Relaxed point defects in AlSbZnTe (Pmn21)

Each is one defect in a periodic cell, named by the atoms that it adds and removes. Nearby atoms may have rearranged, and its site needn't be the most stable one. Unless it was free, the lattice is the bulk crystal's, which may come from another functional.

Zn in place of one Sb atom (Al12Sb11Te12Zn13, charge +3), relaxed in r2SCAN:
48
Lattice="0 8.6945 -6.1414 0 8.6945 6.1414 13.0477 0 0" pbc="T T T"
Sb 2.183 9.77 -4.685
Sb 10.868 9.767 -4.684
Sb 6.525 9.793 -4.606
Al 6.523 7.623 -3.086
Al 10.867 7.649 -3.082
Al 2.182 7.655 -3.08
Zn 2.199 11.845 -3.076
Zn 10.828 11.841 -3.072
Zn 6.519 11.857 -3.038
Sb 0 7.561 -1.592
Sb 4.346 7.557 -1.553
Sb 8.703 7.55 -1.554
Te 13.039 11.956 -1.561
Te 4.38 3.295 -1.477
Te 8.687 3.29 -1.482
Te 0.015 3.372 -1.501
Te 4.332 11.933 -1.504
Te 8.704 11.933 -1.496
Al -0.001 9.719 -0.091
Al 4.386 1.08 -0.013
Al 8.664 1.08 -0.012
Al 0.003 1.166 -0.021
Zn 4.379 5.497 0.025
Zn 8.671 5.487 0.023
Al 4.402 9.712 -0.027
Al 8.633 9.708 -0.032
Zn 4.394 14.113 -0.014
Zn 8.656 14.115 -0.01
Zn 13.042 5.593 0.072
Zn 0.002 13.609 0.43
Sb 2.134 9.884 1.51
Sb 10.909 9.869 1.507
Te 2.156 5.401 1.601
Te 6.524 5.377 1.602
Te 10.879 5.395 1.601
Sb 6.523 9.801 1.56
Te 2.24 14.116 1.582
Te 6.523 14.085 1.577
Te 10.811 14.104 1.585
Al 10.561 7.644 2.878
Al 2.482 7.651 2.877
Al 6.526 7.605 3.04
Zn 2.238 11.941 3.147
Zn 6.532 11.902 3.092
Zn 10.839 11.927 3.148
Zn 13.023 8.925 3.586
Sb 4.383 7.567 4.654
Sb 8.667 7.566 4.655

Zn in place of one Sb atom (Al12Sb11Te12Zn13, charge -1), relaxed in r2SCAN:
48
Lattice="0 8.6945 -6.1414 0 8.6945 6.1414 13.0477 0 0" pbc="T T T"
Sb 2.102 9.806 -4.735
Sb 10.943 9.796 -4.733
Sb 6.528 9.842 -4.601
Al 10.904 7.641 -3.16
Al 2.141 7.651 -3.164
Al 6.523 7.652 -3.071
Zn 10.879 11.848 -3.128
Zn 2.182 11.858 -3.129
Zn 6.534 11.883 -2.98
Sb 0 7.587 -1.569
Sb 4.31 7.588 -1.586
Sb 8.736 7.577 -1.582
Te 4.315 3.293 -1.525
Te 8.723 3.293 -1.51
Te -0.001 3.46 -1.526
Te 0.005 11.837 -1.544
Te 4.319 11.965 -1.478
Te 8.748 11.956 -1.466
Zn 13.011 14.226 -0.468
Al 13.044 1.098 -0.334
Al 4.353 1.074 0
Al 8.697 1.066 0
Zn 4.31 5.502 0.001
Zn 8.737 5.503 0.021
Al 4.298 9.729 0.017
Al 8.76 9.715 0.024
Zn 4.353 14.193 0.038
Zn 0.004 5.582 0.101
Al 0.001 9.686 0.06
Zn 8.677 14.178 0.056
Te 2.079 14.149 1.429
Sb 6.528 9.802 1.485
Te 10.945 14.123 1.455
Te 6.521 5.39 1.564
Te 2.194 5.463 1.641
Te 10.866 5.456 1.648
Sb 2.156 9.709 1.626
Sb 10.903 9.687 1.645
Te 6.509 14.082 1.625
Al 6.527 7.633 3.01
Zn 2.127 11.934 2.991
Zn 10.904 11.91 3.016
Zn 6.522 11.856 3.114
Al 2.158 7.584 3.385
Al 10.899 7.564 3.411
Zn 0.016 7.708 4.539
Sb 4.458 7.585 4.63
Sb 8.591 7.57 4.641

Zn in place of one Sb atom (Al12Sb11Te12Zn13, charge -3), loosely relaxed in r2SCAN:
48
Lattice="0 8.6945 -6.1414 0 8.6945 6.1414 13.0477 0 0" pbc="T T T"
Sb 2.118 9.815 -4.643
Sb 6.524 9.798 -4.637
Sb 10.934 9.822 -4.643
Al 2.171 7.642 -3.112
Al 6.523 7.643 -3.074
Al 10.88 7.648 -3.112
Zn 2.142 11.887 -3.066
Zn 6.526 11.906 -3.078
Zn 10.911 11.899 -3.072
Sb 0 7.575 -1.559
Sb 4.342 7.589 -1.555
Sb 8.706 7.594 -1.557
Te 4.353 3.246 -1.493
Te 8.692 3.247 -1.495
Te 13.046 3.251 -1.473
Te 0.004 12.033 -1.465
Te 4.359 12.009 -1.504
Te 8.693 12.016 -1.504
Al 0.001 0.784 -0.208
Al 0.001 9.783 -0.057
Zn 13.043 14.486 -0.097
Al 4.315 1.005 0.003
Al 8.736 1.01 0.007
Zn 0.002 5.466 -0.011
Zn 4.317 5.481 0.004
Zn 8.728 5.484 -0.002
Al 4.323 9.776 -0.016
Al 8.723 9.779 -0.019
Zn 4.313 14.25 0.023
Zn 8.731 14.258 0.023
Sb 2.168 9.768 1.505
Sb 6.524 9.783 1.491
Sb 10.878 9.772 1.502
Te 2.183 5.413 1.56
Te 6.524 5.435 1.556
Te 10.861 5.424 1.553
Te 2.175 14.081 1.61
Te 6.523 14.104 1.58
Te 10.87 14.084 1.613
Al 6.523 7.648 3.12
Zn 2.142 11.859 3.077
Zn 6.522 11.853 3.078
Zn 10.9 11.859 3.078
Al 1.911 7.636 3.178
Al 11.134 7.642 3.176
Sb 4.283 7.587 4.525
Sb 8.762 7.596 4.526
Zn 13.045 7.562 4.549

Zn in place of one Sb atom (Al12Sb11Te12Zn13, charge -2, atomic moments summing to 0.4 μB), relaxed in r2SCAN:
48
Lattice="0 8.6945 -6.1414 0 8.6945 6.1414 13.0477 0 0" pbc="T T T"
Sb 2.096 9.766 -4.659
Sb 6.496 9.797 -4.652
Sb 10.855 9.859 -4.577
Al 2.178 7.63 -3.084
Al 6.522 7.642 -3.088
Al 10.866 7.658 -3.089
Zn 2.141 11.846 -3.087
Zn 6.501 11.878 -3.063
Zn 10.908 11.961 -3.037
Sb 8.689 7.583 -1.552
Sb 13.045 7.585 -1.553
Te 4.352 3.236 -1.501
Te 13.013 3.193 -1.466
Te 8.711 3.284 -1.508
Sb 4.352 7.59 -1.547
Te 4.33 11.969 -1.492
Te 8.677 12.032 -1.506
Te 0.028 12.088 -1.466
Al 12.928 0.77 -0.085
Al 0.005 9.807 -0.061
Al 4.293 0.991 -0.018
Al 8.709 1.048 -0.007
Zn 13.031 5.445 -0.035
Zn 4.354 5.473 -0.016
Zn 8.716 5.489 0.022
Al 4.31 9.747 0.02
Al 8.687 9.785 -0.046
Zn 4.357 14.215 0.013
Zn 8.759 14.279 0.011
Zn 0.217 14.527 -0.043
Sb 10.857 9.854 1.447
Te 2.188 5.341 1.504
Sb 2.133 9.705 1.545
Sb 6.52 9.79 1.504
Te 10.947 14.154 1.55
Te 6.519 5.41 1.578
Te 10.876 5.47 1.573
Te 6.557 14.104 1.57
Te 2.246 14.05 1.657
Zn 10.906 11.923 3.04
Al 1.931 7.473 3.122
Al 6.526 7.64 3.103
Al 11.108 7.762 3.092
Zn 2.125 11.796 3.112
Zn 6.533 11.864 3.082
Sb 4.279 7.553 4.524
Sb 8.777 7.626 4.521
Zn 13.025 7.604 4.531

Al in place of one Te atom (Al13Sb12Te11Zn12, charge +1), relaxed in r2SCAN:
48
Lattice="0 8.6945 -6.1414 0 8.6945 6.1414 13.0477 0 0" pbc="T T T"
Sb 2.168 9.742 -4.634
Sb 6.532 9.818 -4.616
Sb 10.906 9.767 -4.612
Zn 2.633 11.883 -3.326
Zn 10.515 11.915 -3.279
Al 2.18 7.56 -3.099
Al 6.525 7.64 -3.084
Al 10.859 7.607 -3.051
Zn 6.545 11.898 -3.059
Sb 0.008 7.414 -1.592
Sb 4.348 7.568 -1.57
Te 0.013 3.272 -1.525
Te 4.33 3.295 -1.503
Te 8.715 3.291 -1.496
Sb 8.688 7.595 -1.543
Te 4.403 11.991 -1.437
Te 8.695 12.01 -1.433
Al 12.858 11.925 -0.996
Al 0.031 9.564 -0.134
Zn 12.945 14.215 -0.142
Al 0.008 1.1 -0.031
Al 4.368 1.066 -0.022
Al 8.702 1.077 -0.003
Zn 0.004 5.403 0.022
Zn 4.358 5.499 0.008
Zn 8.694 5.503 0.004
Al 4.356 9.718 -0.01
Al 8.707 9.741 0.01
Zn 4.341 14.239 0.045
Zn 8.696 14.255 0.048
Sb 2.163 9.81 1.476
Sb 6.527 9.818 1.52
Sb 10.918 9.826 1.47
Te 2.12 14.088 1.494
Te 2.165 5.442 1.591
Te 6.532 5.414 1.582
Te 10.891 5.458 1.592
Te 6.522 14.108 1.586
Te 10.859 14.123 1.579
Zn 2.181 11.904 3.037
Al 2.185 7.683 3.078
Al 6.537 7.654 3.058
Al 10.882 7.703 3.075
Zn 6.522 11.889 3.1
Zn 10.875 11.889 3.07
Sb 4.367 7.594 4.583
Sb 8.709 7.611 4.59
Sb 0.005 7.657 4.579

Al in place of one Te atom (Al13Sb12Te11Zn12, charge +3), relaxed in r2SCAN:
48
Lattice="0 8.6945 -6.1414 0 8.6945 6.1414 13.0477 0 0" pbc="T T T"
Sb 2.142 9.741 -4.614
Sb 10.929 9.744 -4.593
Sb 6.528 9.859 -4.546
Zn 2.509 11.931 -3.228
Zn 10.511 11.941 -3.241
Al 6.517 7.636 -3.088
Al 2.223 7.561 -3.026
Al 10.81 7.554 -3.02
Zn 6.512 11.959 -3.017
Al 0.024 10.388 -2.631
Te 0 3.327 -1.505
Te 4.336 3.34 -1.473
Te 8.718 3.336 -1.469
Sb 13.04 7.506 -1.549
Sb 4.377 7.602 -1.52
Sb 8.654 7.598 -1.517
Te 4.36 12.023 -1.435
Te 8.672 12.023 -1.439
Al 0.006 1.108 -0.089
Al 4.442 1.13 -0.024
Al 8.625 1.129 -0.013
Zn 4.387 5.531 0.048
Al 0.006 9.677 0.019
Al 4.39 9.767 -0.003
Al 8.669 9.766 -0.005
Zn 4.369 14.27 0.028
Zn 8.671 14.266 0.028
Zn 0.01 5.421 0.104
Zn 8.661 5.529 0.052
Zn -0.001 14.666 0.345
Sb 2.196 9.853 1.475
Sb 6.53 9.858 1.547
Sb 10.865 9.851 1.473
Te 2.176 5.458 1.601
Te 6.523 5.456 1.634
Te 10.882 5.461 1.596
Te 2.205 14.082 1.59
Te 6.521 14.117 1.587
Te 10.838 14.08 1.587
Al 2.198 7.706 3.065
Al 6.528 7.703 3.087
Al 10.852 7.705 3.067
Zn 2.179 11.871 3.112
Zn 6.526 11.921 3.122
Zn 10.869 11.87 3.11
Sb 0.002 7.63 4.541
Sb 4.344 7.645 4.611
Sb 8.713 7.645 4.618

Al in place of one Te atom (Al13Sb12Te11Zn12, charge +5), relaxed in r2SCAN:
48
Lattice="0 8.6945 -6.1414 0 8.6945 6.1414 13.0477 0 0" pbc="T T T"
Sb 2.209 9.817 -4.652
Sb 10.836 9.805 -4.655
Sb 6.526 9.912 -4.509
Al 13.042 9.511 -3.255
Zn 2.672 12.027 -3.303
Zn 10.391 12.014 -3.293
Al 6.521 7.658 -3.117
Al 2.311 7.567 -3.035
Al 10.733 7.56 -3.034
Zn 6.531 12.02 -2.983
Te 0.005 3.361 -1.512
Te 4.352 3.378 -1.466
Te 8.703 3.377 -1.466
Sb 13.044 7.526 -1.516
Sb 4.419 7.637 -1.51
Sb 8.622 7.635 -1.512
Te 4.388 12.065 -1.411
Te 8.672 12.059 -1.409
Al 0.002 1.117 -0.145
Al 4.568 1.136 -0.121
Al 8.476 1.135 -0.129
Zn 4.421 5.561 0.033
Zn 8.627 5.56 0.032
Al 4.407 9.797 -0.012
Al 8.643 9.793 -0.009
Zn 4.385 14.279 0.08
Zn 8.656 14.281 0.075
Zn 0.005 5.231 0.281
Al 13.045 9.42 0.399
Zn 13.046 14.677 0.364
Sb 2.265 9.887 1.546
Te 2.222 5.54 1.583
Te 6.527 5.469 1.626
Te 10.829 5.526 1.582
Sb 6.524 9.893 1.559
Sb 10.783 9.883 1.553
Te 2.202 14.098 1.602
Te 6.523 14.128 1.612
Te 10.84 14.093 1.599
Al 6.52 7.713 3.044
Al 2.234 7.737 3.126
Al 10.821 7.726 3.121
Zn 6.526 11.95 3.125
Zn 2.205 11.923 3.151
Zn 10.853 11.92 3.154
Sb 0.002 7.613 4.545
Sb 4.386 7.614 4.634
Sb 8.666 7.616 4.625

Al in place of one Te atom (Al13Sb12Te11Zn12, charge -3), relaxed in r2SCAN:
48
Lattice="0 8.6945 -6.1414 0 8.6945 6.1414 13.0477 0 0" pbc="T T T"
Sb 6.514 9.823 -4.652
Sb 2.168 9.839 -4.641
Sb 10.856 9.845 -4.645
Al 2.154 7.678 -3.081
Al 6.518 7.677 -3.083
Al 10.882 7.683 -3.082
Zn 6.516 11.862 -2.973
Zn 1.89 11.851 -2.896
Zn 11.135 11.867 -2.924
Sb 4.348 7.637 -1.55
Sb 8.688 7.646 -1.553
Te 4.344 3.283 -1.484
Te 8.7 3.287 -1.488
Te 13.04 3.298 -1.5
Sb 13.042 7.618 -1.523
Te 4.325 11.968 -1.507
Te 8.71 11.98 -1.51
Al 13.026 12.042 -1.468
Al 13.037 1.035 -0.05
Al 13.046 9.941 -0.134
Zn 0.012 13.975 -0.075
Al 4.317 1.019 -0.022
Al 8.709 1.023 -0.026
Zn 4.311 5.543 0.009
Zn 8.712 5.547 -0.001
Zn 13.04 5.525 0
Al 4.322 9.79 0.029
Al 8.72 9.8 0.026
Zn 4.332 14.15 0.037
Zn 8.708 14.154 0.04
Sb 2.134 9.762 1.531
Sb 6.522 9.797 1.532
Sb 10.906 9.767 1.532
Te 2.181 5.388 1.562
Te 6.515 5.385 1.563
Te 10.842 5.399 1.552
Te 2.18 14.136 1.623
Te 6.519 14.105 1.614
Te 10.865 14.15 1.611
Zn 10.874 11.888 3.042
Al 2.141 7.603 3.061
Al 6.514 7.603 3.053
Al 10.88 7.607 3.062
Zn 2.166 11.872 3.058
Zn 6.522 11.872 3.115
Sb 4.343 7.538 4.584
Sb 8.681 7.538 4.584
Sb 13.034 7.536 4.628

Al in place of one Te atom (Al13Sb12Te11Zn12, charge +2, atomic moments summing to 0.4 μB), relaxed in r2SCAN:
48
Lattice="0 8.6945 -6.1414 0 8.6945 6.1414 13.0477 0 0" pbc="T T T"
Sb 10.988 9.746 -4.564
Sb 2.204 9.75 -4.624
Sb 6.55 9.842 -4.575
Zn 2.265 11.957 -3.174
Zn 10.551 11.963 -3.246
Al 2.216 7.586 -3.053
Al 6.524 7.634 -3.098
Al 10.856 7.558 -3.01
Zn 6.479 11.923 -3.024
Al 0.003 10.974 -2.339
Sb 0.019 7.498 -1.553
Te 0.008 3.293 -1.494
Te 4.355 3.317 -1.482
Te 8.713 3.318 -1.47
Sb 4.379 7.6 -1.543
Sb 8.669 7.59 -1.535
Te 4.296 12 -1.485
Te 8.672 12.008 -1.459
Al 0.063 1.074 -0.058
Al 4.429 1.101 -0.017
Al 8.702 1.13 0.034
Zn 4.411 5.527 0.017
Zn 8.664 5.521 0.038
Al 12.991 9.67 -0.01
Al 4.343 9.767 -0.018
Al 8.668 9.753 -0.005
Zn 4.359 14.219 -0.003
Zn 8.668 14.24 0.031
Zn 0.047 5.439 0.06
Zn 0.003 14.625 0.315
Sb 2.149 9.837 1.471
Sb 6.507 9.837 1.519
Sb 10.841 9.816 1.508
Te 6.534 5.437 1.63
Te 2.215 5.455 1.563
Te 10.896 5.467 1.569
Te 2.207 14.072 1.588
Te 6.513 14.102 1.58
Te 10.841 14.069 1.589
Al 2.211 7.683 3.046
Al 6.534 7.692 3.08
Al 10.84 7.678 3.087
Zn 2.182 11.856 3.112
Zn 6.525 11.893 3.102
Zn 10.877 11.856 3.121
Sb 0.01 7.614 4.532
Sb 4.358 7.618 4.601
Sb 8.706 7.638 4.644

Al in place of one Te atom (Al13Sb12Te11Zn12, charge +4, atomic moments summing to 0.4 μB), relaxed in r2SCAN:
48
Lattice="0 8.6945 -6.1414 0 8.6945 6.1414 13.0477 0 0" pbc="T T T"
Sb 2.141 9.775 -4.6
Sb 10.91 9.772 -4.597
Sb 6.527 9.886 -4.521
Zn 2.613 11.98 -3.27
Zn 10.441 11.981 -3.271
Al 6.517 7.644 -3.1
Al 2.262 7.555 -3.027
Al 10.771 7.553 -3.026
Zn 6.526 11.995 -3.005
Al 13.044 9.949 -2.786
Te 0.003 3.337 -1.512
Te 4.334 3.349 -1.471
Te 8.719 3.349 -1.468
Sb 13.039 7.43 -1.548
Sb 4.396 7.617 -1.513
Sb 8.637 7.618 -1.512
Te 4.386 12.041 -1.421
Te 8.67 12.044 -1.424
Al 0.002 1.115 -0.095
Al 4.484 1.136 -0.043
Al 8.563 1.136 -0.049
Zn 4.4 5.54 0.036
Zn 8.649 5.542 0.037
Al 4.396 9.779 -0.003
Al 8.653 9.782 -0.006
Zn 4.378 14.278 0.039
Zn 8.667 14.281 0.038
Al 13.046 9.569 0.102
Zn 0.011 5.327 0.191
Zn -0.001 14.677 0.35
Sb 2.205 9.873 1.481
Sb 10.842 9.872 1.482
Te 2.204 5.499 1.597
Te 6.527 5.47 1.63
Te 10.855 5.495 1.589
Sb 6.526 9.875 1.555
Te 2.207 14.092 1.586
Te 6.522 14.122 1.592
Te 10.839 14.089 1.586
Al 2.212 7.731 3.084
Al 6.526 7.715 3.069
Al 10.849 7.725 3.077
Zn 2.185 11.895 3.115
Zn 6.525 11.935 3.129
Zn 10.865 11.892 3.117
Sb 0.004 7.632 4.543
Sb 4.359 7.645 4.622
Sb 8.702 7.648 4.62

Al in place of one Zn atom (Al25Sb24Te24Zn23, charge +1), relaxed in r2SCAN:
96
Lattice="0 8.6945 -12.2828 0 -8.6945 -12.2828 -13.0477 8.6945 0" pbc="T T T"
Sb -2.185 1.1 -23.059
Te -6.514 5.403 -22.985
Zn -2.163 3.143 -21.457
Zn -6.521 3.185 -21.478
Al -10.868 7.629 -21.511
Sb 0 -1.104 -19.995
Sb -8.693 7.587 -19.99
Te -8.694 3.295 -19.916
Te -4.342 3.297 -19.917
Te -0.001 3.291 -19.9
Zn 0.001 -3.176 -18.421
Al 0 1.048 -18.438
Al -4.348 1.056 -18.447
Zn -8.687 5.513 -18.417
Zn -4.347 5.51 -18.405
Al -8.7 9.751 -18.447
Te -2.176 -3.286 -16.859
Sb -6.523 1.115 -16.926
Sb -2.174 1.114 -16.914
Te -10.87 5.408 -16.858
Sb -10.873 9.809 -16.913
Te -6.522 5.405 -16.849
Te -2.173 5.404 -16.842
Al -6.531 -1.054 -15.388
Al -2.205 -1.065 -15.392
Zn -10.831 3.2 -15.363
Al -10.842 7.63 -15.392
Al -6.517 7.64 -15.388
Al -2.178 7.637 -15.373
Zn -6.515 3.187 -15.349
Zn -2.178 3.189 -15.336
Zn -10.867 11.884 -15.334
Sb -8.696 -1.111 -13.85
Sb -4.359 -1.097 -13.854
Sb 0 -1.083 -13.861
Sb -8.689 7.593 -13.852
Sb -4.353 7.583 -13.851
Te -13.046 3.292 -13.776
Te -8.69 3.286 -13.778
Te -4.351 3.298 -13.778
Te 0 3.294 -13.775
Te -8.695 11.993 -13.777
Al 0 -7.671 -12.266
Zn -4.38 -3.181 -12.306
Al 0 -3.202 -12.261
Al -8.691 1.051 -12.307
Al -4.356 1.07 -12.309
Al 0 1.09 -12.273
Zn -8.667 5.507 -12.304
Zn -4.355 5.512 -12.27
Zn 0.001 5.515 -12.263
Al -4.357 9.747 -12.308
Al -8.691 9.763 -12.309
Zn -8.691 14.207 -12.27
Sb -10.862 1.101 -10.775
Sb -6.523 1.116 -10.777
Sb -2.183 1.132 -10.777
Sb -10.864 9.828 -10.777
Sb -6.524 9.81 -10.777
Te -2.171 -3.289 -10.706
Te -10.877 5.406 -10.705
Te -6.532 5.402 -10.701
Te -2.179 5.408 -10.708
Te -10.867 14.102 -10.709
Al -6.522 -1.053 -9.237
Al -2.167 -1.009 -9.214
Zn -10.885 3.144 -9.172
Zn -6.523 3.185 -9.195
Zn -2.173 3.204 -9.19
Al -6.526 7.641 -9.238
Al -2.18 7.629 -9.228
Al -10.881 7.686 -9.215
Zn -10.868 11.899 -9.189
Sb -4.349 -1.113 -7.706
Sb 0 -1.101 -7.693
Sb -8.699 7.582 -7.707
Sb -4.355 7.585 -7.708
Te -8.704 3.297 -7.635
Te -4.35 3.296 -7.634
Te -13.046 11.993 -7.634
Al -4.348 1.064 -6.166
Al 0 1.074 -6.155
Al -8.699 9.758 -6.165
Zn -0.001 -3.182 -6.117
Zn -8.702 5.511 -6.123
Zn -4.36 5.512 -6.134
Sb -6.524 1.115 -4.644
Sb -2.175 1.113 -4.631
Te -10.876 5.404 -4.559
Te -6.526 5.406 -4.567
Sb -10.872 9.806 -4.632
Zn -6.532 3.188 -3.068
Zn -2.215 3.202 -3.079
Al -10.869 7.636 -3.09
Sb 0 -1.107 -1.571
Te -4.358 3.288 -1.495

Te in place of one Sb atom (Al24Sb23Te25Zn24, charge +1), relaxed in r2SCAN:
96
Lattice="0 8.6945 -12.2828 0 -8.6945 -12.2828 -13.0477 8.6945 0" pbc="T T T"
Sb -2.178 1.109 -23.06
Te -6.52 5.397 -22.989
Zn -6.524 3.184 -21.483
Zn -2.194 3.175 -21.476
Al -10.866 7.638 -21.512
Sb -0.001 -1.108 -19.995
Sb -8.688 7.584 -19.987
Te -8.693 3.298 -19.914
Te -4.355 3.287 -19.913
Zn -0.002 -3.175 -18.403
Al -0.001 1.046 -18.432
Al -4.354 1.054 -18.443
Zn -8.7 5.513 -18.406
Zn -4.367 5.493 -18.405
Al -8.695 9.749 -18.443
Sb -6.524 1.113 -16.912
Sb -2.18 1.109 -16.92
Sb -10.87 9.803 -16.92
Te -2.176 -3.293 -16.848
Te -10.875 5.401 -16.848
Te -6.527 5.404 -16.84
Te -2.183 5.411 -16.849
Al -6.523 -1.057 -15.373
Al -2.176 -1.06 -15.378
Al -10.873 7.635 -15.378
Al -6.527 7.638 -15.373
Al -2.174 7.636 -15.36
Zn -10.877 3.193 -15.337
Zn -6.523 3.187 -15.332
Zn -2.175 3.175 -15.337
Zn -10.879 11.871 -15.338
Sb -0.001 -1.109 -13.855
Te 0.001 -5.408 -13.771
Sb -8.697 -1.113 -13.847
Sb -4.345 -1.111 -13.848
Te -8.706 3.289 -13.774
Te -4.343 3.293 -13.771
Te -0.002 3.295 -13.775
Sb -8.704 7.584 -13.848
Sb -4.354 7.582 -13.848
Sb -0.001 7.583 -13.841
Te -8.707 11.988 -13.773
Al -0.001 -7.638 -12.297
Zn -4.353 -3.184 -12.271
Zn -0.001 -3.18 -12.285
Al -8.696 1.055 -12.305
Al -4.352 1.054 -12.306
Al -0.001 1.055 -12.32
Zn -8.695 5.511 -12.272
Zn -4.351 5.511 -12.267
Zn -0.001 5.509 -12.263
Al -8.698 9.749 -12.306
Al -4.352 9.75 -12.305
Zn -8.699 14.205 -12.266
Sb -10.87 1.107 -10.779
Sb -6.521 1.111 -10.778
Sb -2.163 1.127 -10.776
Sb -10.887 9.823 -10.775
Sb -6.528 9.806 -10.779
Te -2.161 -3.293 -10.696
Te -10.887 5.402 -10.697
Te -6.529 5.398 -10.706
Te -2.176 5.408 -10.703
Te -10.873 14.1 -10.701
Al -2.245 -1.053 -9.28
Al -10.805 7.642 -9.28
Al -6.523 -1.061 -9.245
Zn -10.853 3.174 -9.198
Zn -6.524 3.184 -9.2
Zn -2.192 3.201 -9.194
Al -6.526 7.634 -9.246
Al -2.183 7.639 -9.229
Zn -10.857 11.895 -9.189
Te 0.001 -5.414 -7.653
Sb -4.354 -1.115 -7.688
Te -0.001 -1.101 -7.702
Sb -8.696 7.581 -7.689
Sb -4.361 7.584 -7.705
Te -8.694 3.286 -7.632
Te -4.354 3.298 -7.632
Te -0.002 3.29 -7.644
Al -4.363 1.071 -6.167
Al -8.686 9.765 -6.167
Zn -0.004 -3.298 -6.065
Al 0 1.132 -6.105
Zn -8.683 5.493 -6.127
Zn -4.351 5.514 -6.124
Sb -6.525 1.114 -4.629
Sb -2.191 1.101 -4.634
Te -10.868 5.411 -4.569
Te -6.523 5.405 -4.558
Sb -10.857 9.796 -4.634
Zn -2.168 3.192 -3.055
Al -10.876 7.635 -3.078
Zn -6.524 3.188 -3.049
Te -4.341 3.289 -1.492

Sb in place of one Te atom (Al24Sb25Te23Zn24, charge -1), relaxed in r2SCAN:
96
Lattice="0 8.6945 -12.2828 0 -8.6945 -12.2828 -13.0477 8.6945 0" pbc="T T T"
Sb -2.187 1.128 -23.052
Te -6.528 5.397 -22.983
Zn -6.521 3.182 -21.466
Al -10.884 7.651 -21.514
Zn -2.087 3.185 -21.415
Sb -0.001 -1.102 -19.975
Sb -8.701 7.591 -19.988
Te -8.71 3.289 -19.916
Te -4.354 3.287 -19.922
Al 0 1.115 -18.478
Zn 0 -3.178 -18.419
Al -4.341 1.067 -18.439
Zn -8.702 5.513 -18.413
Zn -4.337 5.496 -18.407
Al -8.707 9.762 -18.439
Sb -6.525 1.111 -16.921
Sb -2.166 1.096 -16.917
Sb -10.881 9.79 -16.916
Te -2.173 -3.291 -16.842
Te -10.875 5.404 -16.842
Te -6.526 5.405 -16.849
Te -2.171 5.41 -16.837
Al -6.524 -1.057 -15.379
Al -2.179 -1.054 -15.369
Zn -2.177 3.18 -15.352
Al -10.869 7.641 -15.368
Al -6.525 7.638 -15.378
Al -2.178 7.627 -15.369
Zn -10.872 11.874 -15.352
Zn -10.875 3.183 -15.34
Zn -6.524 3.186 -15.34
Te 0 -5.408 -13.771
Sb -8.693 -1.11 -13.847
Sb -4.355 -1.113 -13.847
Sb 0 -1.119 -13.842
Te -8.697 3.289 -13.772
Te -4.349 3.288 -13.77
Te -0.001 3.287 -13.774
Sb -8.693 7.58 -13.845
Sb -4.355 7.584 -13.847
Te -8.7 11.982 -13.771
Al -0.001 -7.64 -12.279
Zn -4.343 -3.182 -12.264
Zn -0.002 -3.188 -12.252
Al -8.701 1.049 -12.299
Al -4.347 1.053 -12.3
Al 0 1.053 -12.303
Zn -8.705 5.512 -12.262
Zn -4.35 5.509 -12.266
Zn -0.001 5.51 -12.272
Al -8.7 9.747 -12.299
Al -4.347 9.744 -12.298
Zn -8.7 14.204 -12.267
Sb -10.86 1.127 -10.77
Sb -6.521 1.111 -10.774
Sb -2.172 1.102 -10.772
Sb -10.875 9.797 -10.772
Sb -6.527 9.805 -10.773
Te -2.188 -3.297 -10.706
Te -10.862 5.398 -10.707
Te -6.521 5.398 -10.699
Te -2.174 5.408 -10.703
Te -10.875 14.102 -10.702
Al -6.524 -1.059 -9.229
Al -2.162 -1.072 -9.229
Zn -6.527 3.181 -9.184
Zn -2.168 3.184 -9.202
Al -10.886 7.623 -9.228
Al -6.524 7.635 -9.228
Al -2.165 7.651 -9.232
Zn -10.88 11.879 -9.202
Zn -10.96 3.185 -9.136
Sb -4.347 -1.117 -7.704
Sb 0 -1.123 -7.684
Sb -8.701 7.576 -7.703
Sb -4.347 7.591 -7.704
Sb 0.001 -5.392 -7.631
Te -8.694 3.287 -7.639
Te -4.338 3.288 -7.632
Te 0 3.293 -7.628
Zn 0.001 -3.274 -6.171
Al -4.345 1.052 -6.161
Al 0 1.05 -6.172
Al -8.702 9.746 -6.162
Zn -8.711 5.495 -6.121
Zn -4.346 5.512 -6.13
Sb -6.523 1.111 -4.638
Sb -2.171 1.105 -4.632
Te -10.876 5.41 -4.553
Te -6.521 5.404 -4.566
Sb -10.876 9.799 -4.632
Zn -6.523 3.185 -3.056
Zn -2.172 3.183 -3.057
Al -10.871 7.627 -3.086
Sb -0.001 -1.102 -1.558
Te -4.35 3.289 -1.489
